Relaxed structures from a DFT study of the midpoint of the slip by 1/2[1-11] on (110) in a random bcc W0.5Ta0.5 alloy

They can include metastable forms and reference structures, such as a clean host or a free molecule. Learned potentials proposed many of the starting structures, and made any amorphous part.

The alloy (36 Ta and 36 W atoms), relaxed in r2SCAN with the slip held at 50% of its length:
72
Lattice="7.4556 -5.2719 0 1.8639 10.5439 0 -1.3979 0 13.8942" pbc="T T T"
Ta 5.111 1.331 1.2
Ta 4.128 3.919 1.229
W 6.121 6.612 1.248
W 7.012 -3.942 1.324
W 3.259 -1.332 1.28
Ta 6.057 -1.304 1.258
W 2.267 1.294 1.341
W 7.937 1.345 1.294
W 1.371 3.958 1.33
Ta 7.007 3.988 1.251
Ta 3.283 6.556 1.253
Ta 2.377 9.24 1.301
Ta 5.145 -2.679 3.576
W 1.363 0.019 3.597
Ta 4.162 0.017 3.591
Ta 7.023 -0.027 3.556
W 0.474 2.602 3.593
Ta 6.041 2.633 3.593
W 3.218 2.656 3.558
W 7.961 5.243 3.596
W 2.342 5.266 3.578
Ta 5.144 5.302 3.557
W 1.402 7.911 3.571
Ta 4.178 7.958 3.577
Ta 6.024 -1.314 5.849
Ta 2.336 1.283 5.839
Ta 7.891 1.371 5.828
W 6.987 -3.971 5.862
W 3.228 -1.36 5.875
W 5.122 1.316 5.855
Ta 4.241 3.919 5.852
Ta 1.402 3.958 5.864
W 7.027 4.003 5.857
Ta 3.265 6.589 5.863
W 6.078 6.569 5.864
W 2.332 9.256 5.855
Ta 5.132 -2.682 8.127
Ta 4.165 -0.011 8.119
W 0.454 2.574 8.141
Ta 6.06 2.666 8.119
W 2.362 5.276 8.133
W 5.115 5.295 8.138
W 7.922 5.261 8.144
Ta 1.456 7.93 8.138
W 4.217 7.927 8.143
W 1.366 -0.009 8.151
Ta 7.034 -0.038 8.154
Ta 3.214 2.652 8.18
W 3.216 -1.319 10.419
Ta 6.034 -1.348 10.436
W -0.431 1.302 10.413
W 2.314 1.29 10.418
Ta 5.099 1.333 10.434
Ta 1.431 3.943 10.409
W 4.236 3.969 10.412
W 6.997 3.965 10.411
Ta 0.437 6.621 10.427
Ta 3.25 6.597 10.408
Ta 6.074 6.572 10.42
W 2.324 9.26 10.412
W 3.315 2.646 12.638
Ta 1.438 -0.029 12.744
W 4.186 0.014 12.683
W 6.022 2.666 12.723
W 2.375 5.245 12.701
W 5.062 5.284 12.681
Ta 7.865 5.292 12.739
Ta 1.4 7.906 12.715
W 4.191 7.895 12.717
Ta 5.076 -2.62 12.761
Ta 6.988 0.019 12.776
Ta 0.513 2.62 12.792

The alloy (36 Ta and 36 W atoms), relaxed in r2SCAN with the slip held at 50% of its length:
72
Lattice="7.4556 -5.2719 0 1.8639 10.5439 0 0.466 -1.318 13.8948" pbc="T T T"
W 5.592 -3.917 1.098
Ta 7.461 -1.358 1.12
W 4.637 -1.314 1.104
W 0.959 1.342 1.108
W 3.716 1.336 1.111
Ta 6.509 1.307 1.105
W 2.823 3.964 1.081
Ta 5.573 3.954 1.108
Ta 4.647 6.598 1.096
Ta 1.871 -1.264 1.176
Ta 8.394 3.938 1.151
W 1.883 6.536 1.155
Ta 7.037 -4.027 3.527
W 5.071 1.391 3.537
Ta 1.44 3.877 3.519
Ta 6.054 6.667 3.544
W 3.235 -1.291 3.593
Ta 6.018 -1.272 3.569
W 2.348 1.233 3.574
Ta 7.908 1.314 3.589
W 4.192 3.983 3.554
Ta 6.989 3.994 3.594
W 3.258 6.602 3.572
W 2.358 9.159 3.629
Ta 7.892 -2.64 5.842
Ta 2.295 5.319 5.838
W 5.098 -2.679 5.877
W 1.399 -0.02 5.881
Ta 4.201 -0.036 5.86
W 6.981 -0.004 5.862
Ta 3.268 2.64 5.872
Ta 6.098 2.605 5.871
W 8.883 2.681 5.881
Ta 5.131 5.283 5.879
W 7.939 5.261 5.881
W 4.201 7.937 5.879
Ta 6.994 -4.002 8.121
Ta 6.033 -1.326 8.116
W 2.321 1.257 8.135
Ta 7.917 1.342 8.125
Ta 1.442 3.918 8.143
W 4.227 3.961 8.137
W 6.979 3.976 8.15
Ta 3.314 6.611 8.144
W 6.082 6.608 8.15
W 2.329 9.214 8.147
W 3.237 -1.33 8.158
Ta 5.08 1.339 8.192
Ta 7.897 -2.664 10.429
W 5.083 -2.634 10.441
W 1.43 -0.02 10.404
W 4.183 -0.018 10.439
Ta 3.299 2.638 10.424
W 8.857 2.635 10.436
W 6.092 2.65 10.445
Ta 7.937 5.241 10.437
Ta 2.306 5.31 10.431
Ta 5.123 5.275 10.434
W 4.191 7.937 10.416
Ta 6.951 0.018 10.463
Ta 6.948 -3.93 12.72
Ta 3.289 -1.337 12.698
W 6.041 -1.315 12.716
Ta 2.332 1.304 12.714
W 5.137 1.301 12.697
W 7.902 1.365 12.709
W 4.219 3.916 12.725
Ta 1.386 4 12.721
W 6.964 3.954 12.706
Ta 3.285 6.574 12.727
W 6.068 6.593 12.706
Ta 2.316 9.241 12.696

The alloy (36 Ta and 36 W atoms), relaxed in r2SCAN with the slip held at 50% of its length:
72
Lattice="7.4556 -5.2719 0 1.8639 10.5439 0 -0.466 1.318 13.8916" pbc="T T T"
Ta 7.47 -1.356 1.124
W 4.655 -1.304 1.094
W 0.941 1.311 1.136
W 3.711 1.342 1.108
Ta 6.52 1.316 1.071
Ta 5.562 3.95 1.095
Ta 8.385 3.946 1.109
W 2.799 3.975 1.1
W 1.878 6.578 1.126
Ta 4.66 6.597 1.093
W 7.464 6.595 1.111
Ta 3.749 9.26 1.141
Ta 5.518 0.046 3.416
W 2.759 0.054 3.437
W 1.885 2.604 3.386
Ta 7.404 2.604 3.404
W 4.618 2.706 3.367
Ta 0.949 5.206 3.407
W 3.754 5.286 3.401
Ta 6.58 5.31 3.4
W 2.779 7.868 3.388
Ta 5.591 7.988 3.432
W 1.918 10.467 3.432
Ta 6.563 -2.692 3.46
Ta 6.965 -0.019 5.837
Ta 3.291 2.549 5.829
W 6.033 2.609 5.838
Ta 5.179 5.248 5.849
Ta 1.346 7.988 5.816
W 5.135 -2.648 5.883
W 4.145 -0.102 5.88
W 1.389 0.057 5.885
W 0.504 2.621 5.884
Ta 2.365 5.276 5.856
W 7.963 5.369 5.872
Ta 4.162 7.941 5.859
Ta 6.069 -1.365 8.147
Ta 5.108 1.298 8.138
Ta 7.962 1.285 8.15
W 1.402 3.893 8.143
Ta 6.982 3.991 8.136
W 3.289 6.596 8.14
W 6.984 -3.956 8.169
W 3.282 -1.308 8.169
W 2.315 1.302 8.171
Ta 4.157 3.968 8.188
W 6.036 6.613 8.168
Ta 2.369 9.252 8.152
Ta 5.14 -2.666 10.445
W 1.396 0.031 10.419
W 4.155 -0.001 10.443
Ta 6.968 -0.029 10.431
W 0.505 2.618 10.408
W 3.253 2.618 10.445
Ta 2.369 5.273 10.419
W 5.156 5.288 10.444
W 7.922 5.274 10.436
Ta 1.37 7.943 10.424
Ta 4.184 7.909 10.435
Ta 6.017 2.655 10.459
Ta 6.986 -3.933 12.708
W 3.276 -1.316 12.722
Ta 6.019 -1.302 12.748
Ta 2.365 1.304 12.703
W 5.105 1.319 12.731
Ta 7.914 1.358 12.733
Ta 1.402 3.938 12.737
W 4.193 3.944 12.707
W 6.965 4 12.707
W 3.282 6.552 12.735
W 6.032 6.595 12.723
Ta 2.347 9.206 12.731

The alloy (36 Ta and 36 W atoms), relaxed in r2SCAN with the slip held at 50% of its length:
72
Lattice="7.4556 -5.2719 0 1.8639 10.5439 0 1.3979 0 13.8945" pbc="T T T"
W 4.653 -1.304 1.097
Ta 7.466 -1.341 1.124
W 0.936 1.319 1.146
W 3.719 1.335 1.133
Ta 6.533 1.32 1.089
Ta 5.562 3.935 1.108
W 2.805 3.966 1.122
Ta 8.383 3.952 1.116
W 1.881 6.591 1.141
Ta 4.653 6.583 1.109
W 7.459 6.592 1.106
Ta 3.746 9.261 1.152
Ta 6.528 -2.67 3.394
W 2.768 0.027 3.404
Ta 5.548 0.012 3.413
Ta 8.425 -0.027 3.38
W 1.883 2.603 3.387
W 4.621 2.644 3.383
Ta 7.447 2.633 3.435
W 3.742 5.256 3.393
Ta 6.539 5.301 3.393
W 9.357 5.256 3.404
W 2.801 7.907 3.389
Ta 5.57 7.961 3.401
W 4.603 -1.353 5.748
Ta 7.398 -1.327 5.691
W 0.912 1.298 5.661
Ta 3.727 1.276 5.712
W 6.523 1.314 5.717
Ta 2.797 3.931 5.687
Ta 5.658 3.936 5.714
W 8.44 4.03 5.686
Ta 1.825 6.627 5.682
Ta 4.692 6.583 5.703
W 7.512 6.602 5.707
W 3.71 9.245 5.683
Ta 7.952 -2.68 8.099
W 1.398 -0.013 8.129
Ta 6.93 -0.012 8.143
Ta 8.844 2.693 8.133
Ta 2.39 5.265 8.125
W 5.18 5.282 8.14
Ta 4.254 7.936 8.136
W 5.153 -2.637 8.154
W 4.145 -0.038 8.192
W 3.262 2.582 8.168
Ta 5.996 2.624 8.192
W 7.905 5.295 8.152
Ta 7.007 -3.974 10.445
W 3.26 -1.296 10.435
Ta 8.83 -1.346 10.437
W 2.351 1.302 10.427
Ta 4.234 3.952 10.448
W 9.789 3.95 10.447
Ta 3.243 6.613 10.434
W 6.021 -1.315 10.464
W 5.108 1.306 10.467
Ta 7.88 1.341 10.469
W 7.022 3.974 10.457
Ta 6.058 6.591 10.46
W 5.141 -2.635 12.721
Ta 7.881 -2.615 12.743
Ta 1.392 0.017 12.701
Ta 4.227 -0.012 12.711
W 6.967 0.009 12.73
Ta 3.263 2.62 12.745
W 6.06 2.624 12.725
W 8.832 2.683 12.709
W 5.147 5.234 12.743
Ta 2.324 5.311 12.737
W 7.895 5.274 12.726
Ta 4.214 7.886 12.734

The alloy (36 Ta and 36 W atoms), relaxed in r2SCAN with the slip held at 50% of its length:
72
Lattice="7.4556 -5.2719 0 1.8639 10.5439 0 -1.3979 0 13.8945" pbc="T T T"
W 5.597 -3.949 1.108
W 4.653 -1.306 1.096
Ta 7.465 -1.343 1.124
W 0.934 1.319 1.145
W 3.719 1.334 1.143
Ta 6.532 1.318 1.09
Ta 5.563 3.936 1.116
W 2.805 3.967 1.123
Ta 8.382 3.952 1.117
W 1.879 6.589 1.147
Ta 4.654 6.587 1.109
Ta 1.882 -1.283 1.156
Ta 6.536 -2.679 3.407
Ta 3.712 -2.577 3.413
W 0.034 -0.021 3.425
W 2.762 0.024 3.416
Ta 5.559 0.016 3.432
W 1.879 2.597 3.405
W 4.617 2.649 3.387
Ta 0.975 5.239 3.391
W 3.738 5.261 3.408
Ta 6.537 5.307 3.404
W 2.799 7.911 3.408
Ta 7.442 2.629 3.454
W 5.612 -3.965 5.686
W 4.629 -1.353 5.705
W 1.868 -1.294 5.672
Ta 7.421 -1.312 5.688
W 0.918 1.307 5.685
Ta 3.729 1.29 5.668
W 6.522 1.314 5.706
Ta 5.634 3.92 5.696
Ta 2.796 3.953 5.691
W 8.429 3.997 5.696
Ta 1.84 6.631 5.675
Ta 4.669 6.587 5.697
Ta 6.533 -2.698 7.996
W 3.75 -2.606 7.977
W 0 -0.027 7.972
W 2.738 -0.018 7.984
Ta 5.548 0 7.973
W 1.843 2.558 7.967
Ta 4.574 2.67 8.035
Ta 7.445 2.662 7.973
Ta 1.005 5.242 8.009
W 3.806 5.29 8.017
W 6.531 5.297 7.972
Ta 2.863 7.927 7.992
W 3.193 -1.307 10.427
Ta 6.026 -1.347 10.416
W -0.404 1.29 10.432
W 2.304 1.303 10.438
Ta 1.477 3.926 10.447
W 6.988 3.963 10.443
Ta 0.425 6.597 10.418
Ta 6.1 6.598 10.403
W 2.298 9.237 10.417
Ta 5.061 1.33 10.464
W 4.252 4.002 10.477
Ta 3.26 6.594 10.469
Ta 5.081 -2.612 12.742
Ta 1.43 -0.012 12.727
W 4.162 0.008 12.741
Ta 6.975 0.036 12.745
W 3.272 2.621 12.74
W 6.04 2.678 12.73
W 5.107 5.285 12.742
Ta 7.919 5.287 12.718
W 4.206 7.909 12.732
Ta 0.476 2.624 12.758
W 2.351 5.233 12.758
Ta 1.414 7.879 12.752

The alloy (36 Ta and 36 W atoms), relaxed in r2SCAN with the slip held at 50% of its length:
72
Lattice="7.4556 -5.2719 0 1.8639 10.5439 0 0.466 -1.318 13.8928" pbc="T T T"
W 5.603 -3.944 1.115
W 4.661 -1.312 1.107
Ta 7.466 -1.342 1.132
W 0.931 1.319 1.143
W 3.708 1.328 1.145
Ta 6.526 1.322 1.117
Ta 5.564 3.938 1.14
W 2.794 3.962 1.146
Ta 8.388 3.971 1.138
Ta 4.66 6.576 1.133
Ta 1.887 -1.285 1.161
W 1.878 6.589 1.172
W 7.493 -5.287 3.424
Ta 6.542 -2.682 3.412
Ta 3.71 -2.577 3.411
W 2.766 0.02 3.414
Ta 5.557 0.009 3.424
Ta 8.425 -0.032 3.396
W 1.883 2.595 3.405
W 4.617 2.647 3.396
W 3.735 5.257 3.413
Ta 6.536 5.314 3.412
W 2.797 7.915 3.412
Ta 7.44 2.635 3.46
W 5.611 -3.969 5.707
W 4.63 -1.363 5.716
W 1.864 -1.285 5.689
Ta 7.43 -1.316 5.7
W 0.933 1.305 5.693
Ta 3.738 1.281 5.676
W 6.519 1.312 5.717
Ta 5.634 3.92 5.707
Ta 2.801 3.956 5.715
W 8.42 4.006 5.706
Ta 1.829 6.638 5.688
Ta 4.659 6.589 5.715
W 7.454 -5.284 7.959
Ta 6.544 -2.685 7.962
W 3.745 -2.618 7.971
W 2.765 -0.009 7.962
Ta 5.572 -0.005 7.96
Ta 8.436 -0.044 8.013
W 1.866 2.57 7.973
Ta 4.617 2.661 8.032
Ta 7.449 2.662 7.967
W 3.754 5.278 7.984
W 6.51 5.307 7.977
Ta 2.833 7.921 7.975
W 1.856 -1.271 10.224
W 4.634 -1.304 10.235
W 0.969 1.255 10.237
W 8.379 3.992 10.248
Ta 5.591 -3.958 10.28
Ta 7.437 -1.39 10.313
W 3.736 1.253 10.278
Ta 6.477 1.356 10.329
Ta 2.846 3.904 10.302
W 5.636 4 10.294
Ta 1.82 6.642 10.341
Ta 4.648 6.62 10.284
Ta 6.974 -3.887 12.701
Ta 3.296 -1.372 12.672
W 6.018 -1.27 12.721
Ta 2.339 1.328 12.713
W 4.23 3.886 12.746
W 6.991 3.968 12.728
W 6.064 6.536 12.728
Ta 2.331 9.24 12.678
W 5.102 1.304 12.771
W 7.885 1.384 12.754
Ta 1.389 4.036 12.753
Ta 3.268 6.512 12.769
